Relaxed structures from a DFT study of W on C's site in SiC (P63mc)

They can include metastable forms and reference structures, such as a clean host or a free molecule. Learned potentials proposed many of the starting structures, and made any amorphous part.

A periodic cell (C47Si48W, charge +2), relaxed in r2SCAN:
96
Lattice="0 0 10.0772 9.2335 5.3309 0 0 10.6619 0" pbc="T T T"
Si 4.619 2.667 0.003
Si 3.079 5.323 0
Si 4.615 7.984 0.002
Si 6.149 10.666 0.001
Si 9.223 10.666 0.002
W 0.738 11.087 1.555
C 1.535 2.642 1.883
C 4.623 2.67 1.887
C 3.092 5.285 1.885
C 6.184 5.348 1.875
C 1.576 7.877 1.879
C 4.604 7.99 1.89
C 7.609 8.089 1.879
C 3.056 10.67 1.882
C 6.122 10.697 1.885
C 9.223 10.653 1.89
C 7.723 13.342 1.876
Si 4.648 4.434 2.519
Si 1.537 4.45 2.531
Si 3.116 7.03 2.524
Si 6.137 7.112 2.525
Si 4.622 9.768 2.531
Si 7.646 9.845 2.524
Si 9.227 12.42 2.525
Si 6.163 12.47 2.519
Si 7.805 15.166 2.468
Si 3.11 1.796 2.565
Si 9.092 7.483 2.748
Si 1.793 9.463 2.749
C 3.075 1.775 4.44
C 1.544 4.442 4.42
C 4.627 4.438 4.405
C 7.718 4.456 4.392
C 0.007 7.106 4.416
C 3.09 7.091 4.414
C 6.158 7.114 4.415
C 4.619 9.778 4.42
C 7.686 9.792 4.414
C 6.156 12.449 4.405
C 9.224 7.162 4.536
C 1.581 9.737 4.537
Si 4.63 2.673 5.047
Si 3.094 5.319 5.043
Si 6.163 5.328 5.014
Si 9.231 5.329 5.036
Si 4.619 7.994 5.044
Si 6.154 10.681 5.043
Si 9.232 10.664 5.045
Si 7.696 13.335 5.015
Si 1.561 2.691 5.089
Si 1.555 7.935 5.087
Si 7.65 8.04 5.086
Si 3.111 10.667 5.09
C 4.617 2.665 6.93
C 3.077 5.319 6.928
C 6.139 5.324 6.898
C 9.222 5.324 6.939
C 1.553 7.963 6.94
C 4.612 7.995 6.928
C 7.673 8.024 6.94
C 6.146 10.666 6.928
C 9.23 10.658 6.928
C 7.68 13.315 6.898
C 1.541 2.669 6.962
C 3.083 10.661 6.962
Si 1.544 0.89 7.539
Si 6.157 3.554 7.548
Si 7.64 6.245 7.487
Si 9.229 14.155 7.487
Si 3.091 3.555 7.567
Si 1.541 6.192 7.57
Si 4.609 6.215 7.552
Si 3.081 8.872 7.562
Si 6.134 8.899 7.57
Si 9.224 8.893 7.562
Si 7.688 11.544 7.552
Si 4.625 11.56 7.567
C 6.157 3.554 9.448
C 4.604 6.215 9.449
C 7.61 6.261 9.372
C 7.685 11.54 9.449
C 9.227 14.12 9.372
C 1.546 0.892 9.462
C 3.086 3.552 9.456
C 1.538 6.2 9.46
C 3.076 8.873 9.455
C 6.139 8.893 9.46
C 9.222 8.888 9.455
C 4.62 11.558 9.456
Si 9.104 5.255 9.591
Si 1.536 2.708 10.043
Si 3.114 10.637 10.043
Si 6.13 5.327 10.072
Si 1.55 7.972 10.064
Si 7.679 8.018 10.064
Si 7.678 13.306 10.072

A periodic cell (C47Si48W, atomic moments summing to 1.3 μB), relaxed in r2SCAN:
96
Lattice="0 0 10.0772 9.2335 5.3309 0 0 10.6619 0" pbc="T T T"
Si 4.61 2.662 0.003
Si 3.071 5.321 0.009
Si 1.523 7.989 0.007
Si 4.606 7.983 0.009
Si 7.68 7.986 0.007
Si 6.144 10.661 0.009
Si 9.217 10.659 0.009
W 0.826 11.134 1.56
C 1.542 2.689 1.902
C 4.626 2.671 1.885
C 3.111 5.288 1.89
C 6.205 5.354 1.868
C 1.59 7.849 1.898
C 4.607 7.991 1.895
C 7.593 8.115 1.898
C 3.102 10.653 1.901
C 6.134 10.71 1.89
C 9.226 10.655 1.895
C 7.739 13.358 1.868
Si 7.917 15.232 2.409
Si 1.547 4.447 2.529
Si 4.667 4.437 2.508
Si 3.119 7.032 2.527
Si 0.002 7.09 2.518
Si 6.141 7.118 2.518
Si 4.624 9.778 2.529
Si 7.65 9.846 2.527
Si 6.175 12.484 2.508
Si 3.1 1.79 2.569
Si 9.071 7.421 2.733
Si 1.728 9.475 2.733
C 3.07 1.772 4.445
C 4.631 4.436 4.4
C 1.55 4.454 4.423
C 7.734 4.465 4.365
C 0.01 7.107 4.415
C 3.099 7.087 4.421
C 6.16 7.116 4.415
C 4.632 9.777 4.423
C 7.687 9.802 4.421
C 6.157 12.454 4.4
C 9.211 7.189 4.549
C 1.598 9.712 4.549
Si 0.016 0.009 5.011
Si 4.626 2.67 5.041
Si 0.003 5.338 5.045
Si 3.099 5.319 5.043
Si 6.179 5.324 4.996
Si 4.624 7.995 5.045
Si 6.156 10.685 5.043
Si 7.7 13.35 4.996
Si 1.547 2.695 5.085
Si 1.563 7.938 5.091
Si 7.657 8.046 5.09
Si 3.108 10.653 5.085
C 4.611 2.662 6.927
C 3.075 5.316 6.931
C 6.136 5.318 6.881
C 9.221 5.323 6.91
C 1.548 7.953 6.944
C 4.608 7.994 6.932
C 7.662 8.025 6.944
C 6.142 10.666 6.931
C 9.227 10.655 6.932
C 7.674 13.315 6.881
C 1.536 2.668 6.958
C 3.079 10.658 6.958
Si 6.153 3.552 7.54
Si 4.61 6.211 7.55
Si 7.645 6.233 7.481
Si 7.684 11.547 7.55
Si 9.221 14.165 7.481
Si 1.529 0.882 7.551
Si 3.082 3.548 7.571
Si 1.537 6.192 7.58
Si 3.071 8.87 7.568
Si 6.131 8.896 7.58
Si 9.218 8.885 7.568
Si 4.614 11.556 7.571
C 7.588 6.247 9.336
C 9.203 14.109 9.336
C 1.538 0.887 9.428
C 6.147 3.549 9.442
C 4.594 6.213 9.446
C 7.678 11.533 9.446
C 3.076 3.548 9.459
C 1.531 6.199 9.468
C 3.065 8.866 9.459
C 6.134 8.888 9.468
C 9.212 8.883 9.459
C 4.611 11.551 9.459
Si 9.062 5.232 9.719
Si 1.518 2.69 10.058
Si 6.128 5.331 10.065
Si 3.09 10.631 10.057
Si 7.68 13.302 10.065

A periodic cell (C47Si48W, charge -2), relaxed in r2SCAN:
96
Lattice="0 0 10.0772 9.2335 5.3309 0 0 10.6619 0" pbc="T T T"
Si 4.595 2.653 0.007
Si 3.062 5.319 0.015
Si 7.704 7.949 0.036
Si 1.502 8.032 0.039
Si 4.603 7.98 0.015
Si 6.137 10.654 0.015
Si 9.213 10.658 0.015
W 0.904 11.18 1.528
C 1.548 2.72 1.914
C 4.622 2.668 1.886
C 3.122 5.289 1.893
C 6.223 5.356 1.864
C 1.598 7.831 1.927
C 4.608 7.988 1.9
C 7.583 8.128 1.925
C 3.132 10.644 1.914
C 6.142 10.718 1.893
C 9.223 10.658 1.901
C 7.75 13.373 1.864
Si 8.02 15.29 2.356
Si 1.552 4.443 2.523
Si 4.678 4.435 2.499
Si 3.12 7.032 2.533
Si 0.005 7.092 2.517
Si 6.144 7.119 2.516
Si 4.623 9.786 2.523
Si 7.651 9.846 2.533
Si 6.18 12.495 2.498
Si 3.075 1.776 2.583
Si 9.071 7.365 2.707
Si 1.68 9.5 2.707
C 7.747 4.472 4.343
C 4.634 4.433 4.396
C 1.552 4.467 4.423
C 0.01 7.109 4.418
C 3.108 7.084 4.429
C 6.162 7.115 4.417
C 4.645 9.772 4.423
C 7.689 9.81 4.429
C 6.156 12.457 4.395
C 3.067 1.77 4.455
C 9.202 7.21 4.546
C 1.613 9.694 4.546
Si 0.035 0.019 4.976
Si 4.621 2.667 5.038
Si 0.005 5.342 5.048
Si 3.101 5.319 5.045
Si 6.192 5.318 4.981
Si 4.63 7.994 5.047
Si 6.157 10.687 5.044
Si 7.702 13.364 4.982
Si 1.536 2.7 5.077
Si 1.57 7.941 5.092
Si 7.663 8.05 5.091
Si 3.107 10.64 5.077
C 1.532 2.671 6.949
C 4.606 2.659 6.927
C 3.073 5.314 6.936
C 6.133 5.313 6.869
C 9.221 5.323 6.884
C 1.543 7.946 6.947
C 4.607 7.992 6.935
C 7.653 8.024 6.946
C 3.079 10.652 6.949
C 6.139 10.666 6.936
C 9.225 10.655 6.935
C 7.668 13.316 6.869
Si 6.149 3.55 7.537
Si 7.648 6.224 7.477
Si 9.214 14.172 7.477
Si 1.525 0.879 7.552
Si 3.072 3.542 7.579
Si 1.532 6.195 7.594
Si 4.611 6.207 7.551
Si 3.063 8.869 7.572
Si 6.131 8.89 7.593
Si 9.213 8.879 7.572
Si 4.604 11.55 7.579
Si 7.682 11.55 7.551
C 7.58 6.228 9.313
C 9.182 14.112 9.313
C 1.541 0.89 9.388
C 6.137 3.543 9.44
C 4.59 6.207 9.445
C 7.671 11.532 9.446
C 3.06 3.541 9.464
C 1.524 6.21 9.481
C 3.063 8.853 9.459
C 6.139 8.877 9.48
C 9.198 8.888 9.458
C 4.598 11.541 9.464
Si 9.062 5.232 9.788
Si 1.48 2.67 10.075
Si 6.13 5.33 10.062
Si 3.053 10.608 10.074
Si 7.68 13.305 10.062

A periodic cell (C47Si48W, charge -1, atomic moments summing to 0.7 μB), relaxed in r2SCAN:
96
Lattice="0 0 10.0772 9.2335 5.3309 0 0 10.6619 0" pbc="T T T"
Si 4.602 2.661 0.008
Si 3.062 5.321 0.015
Si 1.513 8.013 0.025
Si 4.605 7.981 0.014
Si 7.69 7.97 0.022
Si 6.141 10.658 0.016
Si 9.214 10.66 0.015
W 0.875 11.12 1.482
C 1.549 2.687 1.907
C 3.111 5.292 1.894
C 6.217 5.353 1.865
C 1.589 7.872 1.917
C 4.609 7.992 1.899
C 7.609 8.102 1.912
C 3.115 10.652 1.914
C 6.143 10.709 1.895
C 9.229 10.657 1.9
C 4.623 13.33 1.887
C 7.747 13.368 1.868
Si 7.976 15.264 2.371
Si 1.549 4.434 2.526
Si 4.673 4.436 2.502
Si 3.116 7.041 2.531
Si 0.005 7.095 2.521
Si 6.146 7.117 2.516
Si 4.625 9.784 2.529
Si 7.66 9.835 2.53
Si 6.18 12.49 2.504
Si 3.083 12.44 2.576
Si 9.096 7.336 2.713
Si 1.706 9.518 2.771
C 7.743 4.47 4.346
C 4.631 4.433 4.395
C 1.551 4.459 4.422
C 0.012 7.109 4.42
C 3.104 7.086 4.426
C 6.162 7.115 4.414
C 4.643 9.775 4.426
C 7.691 9.805 4.423
C 6.158 12.456 4.398
C 9.206 7.196 4.547
C 3.068 12.43 4.451
C 1.612 9.698 4.586
Si 0.005 5.339 5.047
Si 3.1 5.318 5.043
Si 6.186 5.319 4.981
Si 4.629 7.995 5.046
Si 0.028 10.676 4.993
Si 6.161 10.686 5.043
Si 4.623 13.33 5.038
Si 7.702 13.36 4.986
Si 1.54 2.695 5.079
Si 1.57 7.932 5.103
Si 7.662 8.048 5.085
Si 3.115 10.648 5.092
C 4.608 2.661 6.927
C 3.071 5.314 6.934
C 6.128 5.314 6.865
C 9.214 5.324 6.899
C 4.607 7.993 6.935
C 7.655 8.031 6.939
C 6.141 10.668 6.934
C 9.225 10.655 6.936
C 7.67 13.317 6.874
C 1.532 2.67 6.954
C 1.545 7.945 6.955
C 3.081 10.656 6.963
Si 1.525 0.882 7.548
Si 6.151 3.553 7.537
Si 4.608 6.208 7.55
Si 7.634 6.235 7.462
Si 9.217 14.169 7.477
Si 3.076 3.544 7.575
Si 1.533 6.191 7.593
Si 3.067 8.869 7.573
Si 6.131 8.895 7.588
Si 9.214 8.882 7.569
Si 4.611 11.556 7.577
Si 7.683 11.551 7.552
C 7.553 6.254 9.303
C 9.193 14.117 9.328
C 1.533 0.885 9.404
C 6.141 3.548 9.44
C 4.585 6.211 9.445
C 7.674 11.535 9.448
C 3.066 3.546 9.462
C 1.525 6.209 9.481
C 3.067 8.86 9.462
C 6.137 8.885 9.477
C 9.204 8.887 9.46
C 4.608 11.55 9.464
Si 9.022 5.25 9.705
Si 1.499 2.681 10.07
Si 6.119 5.332 10.063
Si 3.084 10.622 10.064
Si 7.678 13.306 10.067

A periodic cell (C47Si48W, charge +1, atomic moments summing to 0.7 μB), relaxed in r2SCAN:
96
Lattice="0 0 10.0772 9.2335 5.3309 0 0 10.6619 0" pbc="T T T"
Si 4.618 2.67 0.004
Si 3.073 5.326 0.004
Si 4.614 7.988 0.005
Si 6.151 10.668 0.006
Si 9.222 10.664 0.005
W 0.791 11.053 1.504
C 1.546 2.637 1.883
C 3.095 5.289 1.886
C 6.193 5.352 1.868
C 1.582 7.896 1.892
C 4.61 7.992 1.891
C 7.619 8.088 1.888
C 3.092 10.662 1.9
C 6.14 10.7 1.889
C 9.232 10.654 1.892
C 4.63 13.334 1.886
C 7.735 13.35 1.873
Si 7.858 4.539 2.436
Si 1.54 4.433 2.527
Si 4.657 4.438 2.511
Si 3.116 7.04 2.525
Si 0.004 7.094 2.524
Si 6.144 7.116 2.518
Si 4.633 9.774 2.531
Si 7.66 9.835 2.525
Si 6.174 12.477 2.515
Si 3.113 12.449 2.564
Si 9.096 7.381 2.721
Si 1.774 9.494 2.793
C 1.549 4.445 4.416
C 4.63 4.437 4.399
C 7.729 4.462 4.378
C 0.015 7.109 4.418
C 3.097 7.09 4.418
C 6.162 7.116 4.411
C 4.634 9.778 4.423
C 7.692 9.798 4.415
C 3.077 12.434 4.441
C 6.162 12.454 4.404
C 9.219 7.172 4.534
C 1.602 9.719 4.582
Si 0.005 5.335 5.043
Si 3.097 5.318 5.039
Si 6.172 5.326 5
Si 4.627 7.995 5.043
Si 0.011 10.666 5.024
Si 6.162 10.684 5.043
Si 4.631 13.334 5.043
Si 7.703 13.345 5.007
Si 1.554 2.69 5.08
Si 1.565 7.933 5.101
Si 7.66 8.044 5.078
Si 3.122 10.662 5.096
C 4.618 2.667 6.928
C 3.076 5.32 6.927
C 6.134 5.322 6.881
C 9.219 5.329 6.928
C 4.613 7.997 6.93
C 7.669 8.033 6.931
C 6.148 10.671 6.929
C 9.232 10.659 6.93
C 7.683 13.321 6.894
C 1.541 2.672 6.952
C 1.553 7.958 6.953
C 3.089 10.664 6.965
Si 1.542 0.892 7.536
Si 6.157 3.557 7.542
Si 4.608 6.216 7.548
Si 7.631 6.25 7.468
Si 9.23 14.166 7.489
Si 3.088 3.554 7.565
Si 1.54 6.194 7.578
Si 3.08 8.875 7.566
Si 6.136 8.902 7.572
Si 9.223 8.89 7.56
Si 7.69 11.549 7.551
Si 4.625 11.563 7.57
C 7.569 6.275 9.327
C 1.541 0.894 9.425
C 6.155 3.558 9.444
C 4.594 6.218 9.445
C 7.686 11.544 9.448
C 9.22 14.136 9.366
C 3.083 3.554 9.455
C 1.533 6.206 9.467
C 3.075 8.875 9.458
C 6.138 8.898 9.462
C 9.219 8.888 9.454
C 4.62 11.561 9.459
Si 9.051 5.281 9.611
Si 1.53 2.698 10.045
Si 3.108 10.64 10.049
Si 6.123 5.336 10.065
Si 1.542 7.987 10.074
Si 7.678 8.008 10.072
Si 7.683 13.312 10.071

A periodic cell (C47Si48W, charge +3, atomic moments summing to 0.8 μB), relaxed in r2SCAN:
96
Lattice="0 0 10.0772 9.2335 5.3309 0 0 10.6619 0" pbc="T T T"
Si 4.622 2.668 0
Si 3.076 5.328 0.001
Si 4.615 7.981 0.001
Si 6.153 10.662 0.001
Si 9.22 10.668 0.001
W 0.884 11.17 1.487
C 1.532 2.63 1.882
C 4.632 2.675 1.883
C 3.092 5.286 1.885
C 6.189 5.355 1.873
C 1.567 7.883 1.881
C 4.596 7.989 1.889
C 7.611 8.078 1.881
C 9.218 10.646 1.889
C 3.044 10.674 1.882
C 6.124 10.698 1.885
C 7.731 13.343 1.873
Si 4.652 4.436 2.525
Si 1.532 4.458 2.54
Si 7.8 4.503 2.467
Si 3.109 7.034 2.53
Si 6.128 7.116 2.528
Si 4.627 9.76 2.54
Si 7.646 9.837 2.529
Si 9.227 12.411 2.528
Si 6.167 12.472 2.525
Si 3.138 1.812 2.582
Si 9.062 7.424 2.748
Si 1.727 9.466 2.749
C 3.079 1.777 4.446
C 1.543 4.439 4.422
C 4.628 4.44 4.408
C 7.725 4.46 4.391
C 0.008 7.102 4.416
C 3.085 7.093 4.415
C 6.155 7.117 4.415
C 4.616 9.778 4.421
C 7.686 9.786 4.415
C 6.159 12.449 4.408
C 9.221 7.152 4.535
C 1.572 9.74 4.536
Si 3.094 5.321 5.044
Si 6.162 5.333 5.015
Si 4.615 7.992 5.047
Si 6.156 10.68 5.043
Si 9.229 10.662 5.047
Si 7.7 13.332 5.015
Si 1.559 2.69 5.087
Si 4.637 2.677 5.051
Si 9.229 5.328 5.052
Si 1.551 7.932 5.09
Si 7.646 8.038 5.089
Si 3.11 10.666 5.086
C 4.619 2.666 6.931
C 3.075 5.319 6.927
C 6.142 5.324 6.901
C 1.55 7.963 6.943
C 4.611 7.994 6.929
C 7.672 8.022 6.943
C 6.145 10.664 6.926
C 9.23 10.657 6.93
C 7.683 13.318 6.901
C 1.54 2.668 6.963
C 9.221 5.324 6.962
C 3.082 10.661 6.963
Si 6.157 3.554 7.546
Si 4.607 6.214 7.549
Si 7.635 6.249 7.493
Si 7.686 11.544 7.549
Si 1.547 11.554 7.528
Si 9.23 14.149 7.492
Si 3.094 3.556 7.56
Si 1.54 6.19 7.569
Si 3.08 8.868 7.557
Si 6.131 8.899 7.569
Si 9.22 8.894 7.558
Si 4.628 11.561 7.559
C 6.158 3.555 9.447
C 4.602 6.215 9.448
C 7.606 6.261 9.387
C 7.684 11.539 9.448
C 9.225 14.118 9.386
C 1.543 0.89 9.468
C 3.091 3.555 9.453
C 1.536 6.199 9.46
C 3.075 8.867 9.452
C 6.137 8.892 9.46
C 9.217 8.891 9.452
C 4.626 11.56 9.453
Si 9.073 5.237 9.588
Si 1.536 2.741 10.023
Si 3.142 10.621 10.022
Si 6.12 5.325 10.072
Si 1.55 7.966 10.065
Si 7.674 8.021 10.066
Si 7.672 13.299 10.072

A periodic cell (C47Si48W, charge +2), relaxed in r2SCAN:
96
Lattice="0 0 10.0772 9.2335 5.3309 0 0 10.6619 0" pbc="T T T"
Si 0.01 5.339 0.005
Si 1.551 7.994 0.018
Si 3.09 10.667 0.005
Si 6.16 10.673 0.018
C 1.704 2.761 1.769
C 0.016 5.334 1.894
C 3.112 5.352 1.886
C 6.196 5.354 1.925
C 1.547 7.997 1.905
C 4.57 8.035 1.867
C 7.701 8.034 1.917
C 0.035 10.649 1.917
C 3.088 10.674 1.894
C 6.16 10.668 1.905
C 4.652 13.346 1.886
C 7.705 13.268 1.866
Si 0.217 1.903 2.121
Si 4.623 4.446 2.543
Si 1.569 4.487 2.503
Si 0.022 7.098 2.532
Si 3.069 7.113 2.53
Si 6.044 7.177 2.475
Si 4.618 9.798 2.532
Si 3.131 12.443 2.503
Si 6.156 12.429 2.53
Si 7.698 14.973 2.476
Si 1.578 9.761 2.554
Si 7.703 9.814 2.554
W 8.084 6.445 3.683
C 3.043 1.761 4.393
C 1.508 4.421 4.393
C 4.593 4.429 4.425
C 0.005 7.109 4.424
C 3.084 7.088 4.421
C 6.094 7.102 4.411
C 1.58 9.719 4.447
C 4.62 9.778 4.424
C 7.668 9.836 4.447
C 6.142 12.454 4.421
C 7.659 15.054 4.411
Si 1.494 2.639 4.985
Si 4.596 2.662 5.044
Si 3.065 5.316 5.044
Si 6.099 5.298 5.099
Si 1.555 7.959 5.066
Si 4.595 8.012 5.067
Si 3.086 10.652 5.054
Si 6.131 10.694 5.066
Si 9.23 10.674 5.054
Si 7.697 13.301 5.067
Si 7.608 8.139 5.198
Si 0.08 10.515 5.197
C 1.497 2.641 6.89
C 0.004 5.333 6.935
C 3.074 5.331 6.92
C 1.541 7.983 6.946
C 4.611 8.001 6.947
C 3.082 10.664 6.935
C 6.145 10.67 6.946
C 4.615 13.324 6.92
C 7.696 13.319 6.947
C 6.159 5.333 6.95
C 7.668 8.025 7.018
C 0.012 10.624 7.017
Si 3.083 3.557 7.515
Si 1.543 6.214 7.572
Si 4.612 6.223 7.569
Si 7.697 6.22 7.567
Si 0.008 8.845 7.603
Si 3.069 8.888 7.57
Si 6.126 8.911 7.603
Si 9.232 8.901 7.571
Si 1.553 11.541 7.571
Si 7.693 11.541 7.57
Si 4.615 11.556 7.572
Si 6.157 14.209 7.569
C 3.119 3.577 9.398
C 1.556 0.901 9.458
C 0.019 3.562 9.458
C 1.551 6.222 9.465
C 4.632 6.232 9.464
C 7.708 6.227 9.467
C 0.008 8.874 9.487
C 3.073 8.896 9.456
C 6.15 8.897 9.487
C 7.702 11.54 9.457
C 4.625 11.559 9.465
C 6.174 14.223 9.464
Si 1.605 2.704 9.981
Si 4.634 2.675 10.069
Si 3.095 5.341 10.069
Si 6.173 5.341 10.074
Si 4.602 8.013 10.066
Si 7.698 8.008 10.058
Si 0.011 10.659 10.059
Si 7.701 13.306 10.066

A periodic cell (C47Si48W, charge +2, atomic moments summing to 1.5 μB), relaxed in r2SCAN:
96
Lattice="0 0 10.0772 9.2335 5.3309 0 0 10.6619 0" pbc="T T T"
Si 0.004 5.34 0.005
Si 1.552 7.989 0.019
Si 4.606 8.004 0.004
Si 3.087 10.661 0.005
Si 6.156 10.678 0.019
Si 7.696 13.315 0.004
C 1.719 2.77 1.755
C 0.023 0.018 1.92
C 0.007 5.339 1.892
C 6.134 5.318 1.865
C 3.096 5.353 1.878
C 1.553 7.998 1.903
C 4.611 8.017 1.89
C 7.722 8.008 1.92
C 3.088 10.664 1.892
C 6.164 10.673 1.903
C 4.645 13.332 1.878
C 7.709 13.312 1.889
Si 0.236 1.913 2.106
Si 4.604 4.435 2.511
Si 1.562 4.491 2.502
Si 0.018 7.112 2.529
Si 3.087 7.111 2.528
Si 6.105 7.098 2.468
Si 1.575 9.759 2.546
Si 4.629 9.787 2.529
Si 7.7 9.813 2.546
Si 3.131 12.435 2.502
Si 6.162 12.445 2.528
Si 7.661 15.066 2.469
W 8.246 6.54 3.875
C 3.032 1.758 4.387
C 1.5 4.412 4.387
C 4.593 4.429 4.405
C 7.679 4.447 4.421
C 0.011 7.118 4.422
C 3.102 7.073 4.42
C 6.152 7.091 4.421
C 1.621 9.68 4.437
C 4.631 9.779 4.422
C 7.655 9.892 4.437
C 6.138 12.477 4.419
Si 1.405 2.588 4.95
Si 4.578 2.663 5.034
Si 3.057 5.299 5.034
Si 0.005 5.353 5.05
Si 3.099 10.655 5.05
Si 6.089 5.292 5.093
Si 1.576 7.934 5.064
Si 4.609 8.009 5.062
Si 6.121 10.725 5.064
Si 7.701 13.314 5.062
Si 7.552 8.258 5.243
Si 0.155 10.408 5.242
C 1.488 2.636 6.883
C 4.606 2.659 6.91
C 3.067 5.325 6.91
C 6.148 5.327 6.946
C 1.541 7.978 6.947
C 4.612 7.997 6.941
C 3.078 10.659 6.933
C 6.141 10.672 6.947
C 9.231 10.663 6.934
C 7.693 13.323 6.941
C 7.657 8.033 7.041
C 0.012 10.611 7.04
Si 3.07 3.549 7.502
Si 0.002 3.568 7.574
Si 1.54 6.207 7.57
Si 4.6 6.219 7.562
Si 7.688 6.215 7.569
Si 0.005 8.833 7.619
Si 3.07 8.883 7.571
Si 6.114 8.914 7.619
Si 1.552 11.545 7.574
Si 7.689 11.544 7.571
Si 4.607 11.557 7.57
Si 6.147 14.201 7.562
C 3.118 3.577 9.386
C 4.619 6.232 9.449
C 6.168 14.211 9.449
C 1.553 0.899 9.461
C 0.016 3.561 9.461
C 1.544 6.218 9.461
C 7.694 6.219 9.465
C 0.008 8.869 9.498
C 3.077 8.889 9.46
C 6.146 8.9 9.498
C 7.698 11.547 9.461
C 4.619 11.555 9.461
Si 1.609 2.706 9.975
Si 3.087 5.339 10.062
Si 6.143 5.324 10.055
Si 7.695 8.001 10.054
Si 0.004 10.66 10.054
Si 4.628 13.331 10.062

A periodic cell (C47Si48W), relaxed in r2SCAN:
96
Lattice="0 0 10.0772 9.2335 5.3309 0 0 10.6619 0" pbc="T T T"
Si 0.002 5.334 0.01
Si 1.55 7.983 0.026
Si 4.606 8.004 0.017
Si 3.081 10.662 0.009
Si 6.15 10.679 0.026
Si 7.696 13.315 0.017
C 1.719 2.77 1.731
C 0.005 5.338 1.894
C 3.095 5.349 1.877
C 6.136 5.319 1.866
C 1.561 7.988 1.907
C 4.624 8.012 1.898
C 7.707 8.032 1.883
C 0.036 10.655 1.883
C 3.086 10.662 1.894
C 6.159 10.684 1.907
C 4.641 13.333 1.877
C 7.712 13.326 1.898
Si 0.215 1.901 2.085
Si 4.611 4.439 2.512
Si 7.679 4.443 2.496
Si 1.558 4.475 2.506
Si 0.017 7.111 2.532
Si 3.097 7.107 2.533
Si 6.148 7.094 2.497
Si 1.563 9.759 2.548
Si 4.627 9.787 2.533
Si 7.695 9.802 2.548
Si 3.115 12.44 2.506
Si 6.164 12.456 2.533
W 8.396 6.626 3.937
C 3.02 1.762 4.39
C 1.498 4.401 4.39
C 4.6 4.432 4.404
C 7.682 4.449 4.414
C 0.009 7.114 4.424
C 3.108 7.067 4.422
C 6.155 7.093 4.413
C 1.618 9.665 4.442
C 4.627 9.78 4.424
C 7.64 9.897 4.442
C 6.134 12.485 4.422
Si 1.298 2.527 4.912
Si 4.566 2.666 5.024
Si 0.001 5.343 5.04
Si 3.054 5.288 5.024
Si 3.089 10.657 5.04
Si 6.124 5.312 5.068
Si 1.579 7.931 5.06
Si 4.631 7.997 5.051
Si 6.119 10.729 5.06
Si 7.702 13.338 5.051
Si 7.563 8.236 5.257
Si 0.142 10.429 5.256
C 1.482 2.633 6.882
C 4.604 2.661 6.906
C 3.068 5.322 6.906
C 6.155 5.33 6.936
C 1.542 7.97 6.947
C 4.608 7.998 6.939
C 3.076 10.659 6.931
C 6.134 10.677 6.948
C 9.23 10.662 6.931
C 7.692 13.319 6.939
C 7.638 8.053 7.073
C 0.021 10.585 7.072
Si 3.058 3.542 7.49
Si 1.541 6.201 7.566
Si 4.606 6.218 7.555
Si 7.7 6.222 7.553
Si 0.006 8.823 7.625
Si 3.068 8.881 7.568
Si 6.105 8.92 7.626
Si 9.232 8.893 7.574
Si 1.545 11.545 7.574
Si 7.687 11.544 7.568
Si 4.602 11.56 7.567
Si 6.149 14.207 7.555
C 3.123 3.579 9.374
C 4.621 6.233 9.448
C 6.17 14.212 9.448
C 1.554 0.897 9.458
C 0.015 3.563 9.458
C 1.545 6.213 9.46
C 7.695 6.219 9.46
C 0.008 8.85 9.498
C 3.073 8.887 9.462
C 6.13 8.909 9.498
C 7.694 11.544 9.462
C 4.615 11.559 9.46
Si 1.609 2.706 9.971
Si 4.626 2.674 10.063
Si 3.09 5.334 10.063
Si 6.151 5.328 10.063
Si 7.685 8.007 10.059
Si 0.004 10.648 10.059

A periodic cell (C47Si48W, charge -2), relaxed in r2SCAN:
96
Lattice="0 0 10.0772 9.2335 5.3309 0 0 10.6619 0" pbc="T T T"
Si 0.001 0.011 0.041
Si 1.529 2.66 0.042
Si 7.705 7.991 0.04
C 0.001 0.009 1.947
C 1.529 2.659 1.949
C 4.633 2.675 1.867
C 0.001 5.325 1.879
C 3.094 5.34 1.867
C 6.161 5.334 1.879
C 1.539 7.977 1.866
C 4.6 8.007 1.865
C 7.703 7.992 1.946
C 3.074 10.665 1.879
C 6.138 10.671 1.865
C 7.695 13.308 1.866
Si 3.097 1.789 2.509
Si 4.627 4.448 2.518
Si 1.559 4.453 2.508
Si -0.001 7.094 2.516
Si 3.077 7.107 2.513
Si 6.133 7.121 2.504
Si 1.538 9.747 2.506
Si 4.604 9.78 2.516
Si 7.671 9.786 2.505
Si 6.154 12.439 2.513
Si 7.695 15.079 2.505
Si 9.23 7.107 2.896
C 4.66 4.467 4.409
C 1.636 4.564 4.373
C 0.001 7.061 4.409
C 3.079 7.106 4.404
C 5.996 7.134 4.367
C 1.601 9.626 4.37
C 4.576 9.797 4.41
C 7.597 9.901 4.369
C 6.155 12.44 4.404
C 3.232 12.461 4.374
C 7.637 14.954 4.368
Si 1.821 2.829 4.971
Si 0.003 5.252 5.027
Si 3.146 5.376 5.03
Si 6.236 5.377 5.028
Si 1.547 7.913 5.032
Si 4.542 8.034 5.03
Si 7.396 8.169 4.96
Si -0.001 10.318 4.961
Si 3.013 10.702 5.027
Si 6.087 10.71 5.032
Si 7.69 13.244 5.03
Si 4.69 13.363 5.031
W 9.222 7.103 5.58
C 4.635 2.675 6.921
C 0.001 5.341 6.91
C 3.096 5.341 6.921
C 6.146 5.325 6.916
C 1.539 7.976 6.923
C 4.6 8.007 6.924
C 3.087 10.658 6.909
C 6.138 10.672 6.923
C 7.695 13.307 6.924
C 1.595 2.698 6.97
C 7.638 8.028 6.972
C 0 10.596 6.971
Si 0.004 3.594 7.546
Si 1.547 6.208 7.542
Si 4.623 6.229 7.545
Si 7.661 6.199 7.542
Si 3.065 8.886 7.543
Si 1.576 11.533 7.547
Si 7.69 11.539 7.544
Si 4.611 11.563 7.542
Si 6.168 14.215 7.545
Si 3.092 3.561 7.558
Si 0.003 8.874 7.558
Si 6.148 8.892 7.557
C 1.543 6.208 9.439
C 4.627 6.228 9.441
C 3.068 8.89 9.439
C 7.694 11.539 9.44
C 4.608 11.559 9.438
C 6.168 14.219 9.441
C 1.534 0.893 9.463
C 0.002 3.547 9.463
C 3.085 3.558 9.465
C 7.703 6.224 9.461
C 0.002 8.879 9.464
C 6.152 8.889 9.464
Si 4.624 2.675 10.066
Si 0.001 5.321 10.072
Si 3.09 5.333 10.066
Si 6.165 5.336 10.071
Si 1.535 7.986 10.065
Si 4.61 8.007 10.065
Si 3.07 10.668 10.072
Si 6.144 10.664 10.065
Si 7.7 13.316 10.066
